Relaxed surfaces of CuBSSe (I212121)

Miller indices refer to the conventional cell with roughly a = 5.1 Å, b = 5.1 Å, c = 9.3 Å. A slab's termination, or an adsorbate's site, needn't be the most stable one. Unless it was free, the lattice is the bulk crystal's, which may come from another functional.

A (110) slab (6 B, 6 Cu, 6 S and 6 Se atoms), relaxed in r2SCAN with the first 8 atoms held:
24
Lattice="5.9214 0 0 -1.4674 5.7368 0 0 0 23.5735" pbc="T T F"
S 4.516 2.003 10.699
B 4.412 0.068 10.913
Cu 0.642 2.995 10.913
S 1.096 5.225 11.128
Se 4.05 5.217 12.581
B 1.598 0.046 12.728
Cu 3.9 2.856 12.728
Se 1.65 2.125 12.875
S 0.814 4.719 6.814
S 4.661 2.419 7.503
Cu 3.997 0.181 7.567
B 0.465 3.249 7.776
Se 1.717 2.133 8.917
Cu 0.193 5.366 8.904
B 3.687 2.794 9.11
Se 3.782 4.875 9.266
S 0.928 4.962 14.294
B 0.741 3.034 14.545
S 4.826 2.391 14.751
Cu 3.126 5.686 14.827
B 3.683 3.42 15.823
Cu 1.416 0.294 15.957
Se 1.834 2.609 16.255
Se 4.037 4.971 16.918

A (102) slab (12 B, 12 Cu, 12 S and 12 Se atoms), relaxed in r2SCAN:
48
Lattice="5.0327 0 0 0 14.0424 0 0 0 23.2741" pbc="T T F"
S 2.635 2.837 6.945
Se 2.888 6.029 7.033
Se 2.128 13.025 7.105
Cu 3.43 0.876 7.635
S 2.534 9.125 7.619
Cu 3.427 11.167 7.57
B 3.419 4.228 7.717
B 3.559 7.638 8.079
Cu 1.379 2.159 8.778
S 0.159 7.699 8.886
Cu 1.475 5.854 8.979
Se 0.231 11.084 8.991
B 1.353 12.894 8.966
Se 4.891 4.066 9.071
B 1.278 9.338 9.064
S 0.025 0.334 9.152
S 2.539 12.904 10.542
Cu 3.788 7.322 10.564
B 3.816 0.32 10.654
Se 2.748 2.139 10.777
Se 2.348 9.192 10.83
B 3.866 3.905 10.871
S 2.601 5.398 10.925
Cu 3.837 11.045 10.879
S 0.085 3.95 12.349
Se 4.865 0.155 12.444
B 1.35 5.442 12.403
Cu 1.321 12.345 12.395
Se 0.232 7.208 12.497
B 1.299 9.027 12.62
Cu 1.272 2.025 12.71
S 0.022 10.486 12.732
S 2.542 9.013 14.122
B 3.794 0.009 14.21
Se 2.375 5.281 14.203
Cu 3.991 3.493 14.295
B 3.869 10.495 14.309
Se 2.747 12.306 14.283
S 2.675 1.648 14.388
Cu 3.895 7.188 14.496
B 1.042 1.71 15.195
B 0.902 5.119 15.557
Cu 0.914 8.471 15.639
S 0.018 0.223 15.655
Cu 0.911 12.223 15.704
Se 0.371 3.318 16.241
Se 4.644 10.364 16.169
S 0.118 6.511 16.329

A (012) slab (12 B, 12 Cu, 12 S and 12 Se atoms), relaxed in r2SCAN with the first 16 atoms held:
48
Lattice="5.2365 0 0 0 13.7411 0 0 0 22.9831" pbc="T T F"
Se 1.309 1.694 10.496
Cu 2.618 3.67 10.518
S 0.999 5.279 10.635
B 2.618 10.476 10.588
S 1.619 12.149 10.635
B 2.618 0.081 10.683
Cu 2.618 6.887 10.752
Se 1.309 8.863 10.774
Se 3.927 10.407 12.209
Cu 0 12.384 12.231
S 3.617 0.251 12.348
B 0 5.448 12.301
S 4.238 7.122 12.348
B 0 8.795 12.396
Cu 0 1.86 12.465
Se 3.927 3.836 12.487
Se 1.346 11.52 6.671
S 1.595 8.426 7.12
S 0.905 1.68 7.164
Se 1.225 5.291 7.317
Cu 2.077 13.57 7.503
Cu 2.37 3.264 7.743
B 2.199 10.103 7.662
B 2.307 6.874 7.821
B 0.05 1.774 8.8
Se 3.979 6.799 8.806
Cu 0.027 8.835 8.77
Cu 0.262 12.033 8.777
S 4.216 3.446 8.9
S 3.565 10.345 8.92
Se 3.929 0.125 9.004
B 5.212 5.056 8.986
B 2.593 0.474 13.997
Se 1.311 5.405 13.979
S 1.598 2.084 14.083
S 0.947 8.926 14.063
B 2.668 3.756 14.183
Cu 2.88 7.238 14.206
Cu 2.646 10.436 14.213
Se 1.361 12.471 14.177
Cu 4.988 2.266 15.24
B 4.925 12.397 15.162
B 4.817 9.167 15.321
Cu 4.695 5.701 15.481
Se 3.844 0.239 15.667
S 3.523 3.849 15.819
S 4.213 10.845 15.863
Se 3.965 7.75 16.312

A (101) slab (6 B, 6 Cu, 6 S and 6 Se atoms), relaxed in r2SCAN with the first 8 atoms held:
24
Lattice="5.0327 0 0 -2.5163 5.3602 0 0 0 26.928" pbc="T T F"
S 0 1.25 11.639
B -1.258 5.158 11.971
Se 2.72 3.442 12.511
B 3.775 1.725 13.05
S 2.516 0.274 13.383
Cu 1.258 3.962 14.303
Se -0.204 2.163 14.796
Cu 1.258 0.364 15.289
S 0.049 3.727 7.258
Se 0.241 0.579 7.735
B 1.01 2.403 8.108
B -1.243 4.326 8.505
S 2.621 2.746 8.907
Cu 3.93 1.081 9.653
Se -0.206 4.763 10.245
Cu 1.239 2.922 10.663
S 2.526 4.06 16.197
B 3.751 2.604 16.524
Se 2.719 0.879 17.094
B 1.32 4.525 17.646
S 0.046 3.047 17.902
Cu 0.942 1.093 18.608
Cu -1.207 3.979 19.338
Se 1.875 4.986 19.603
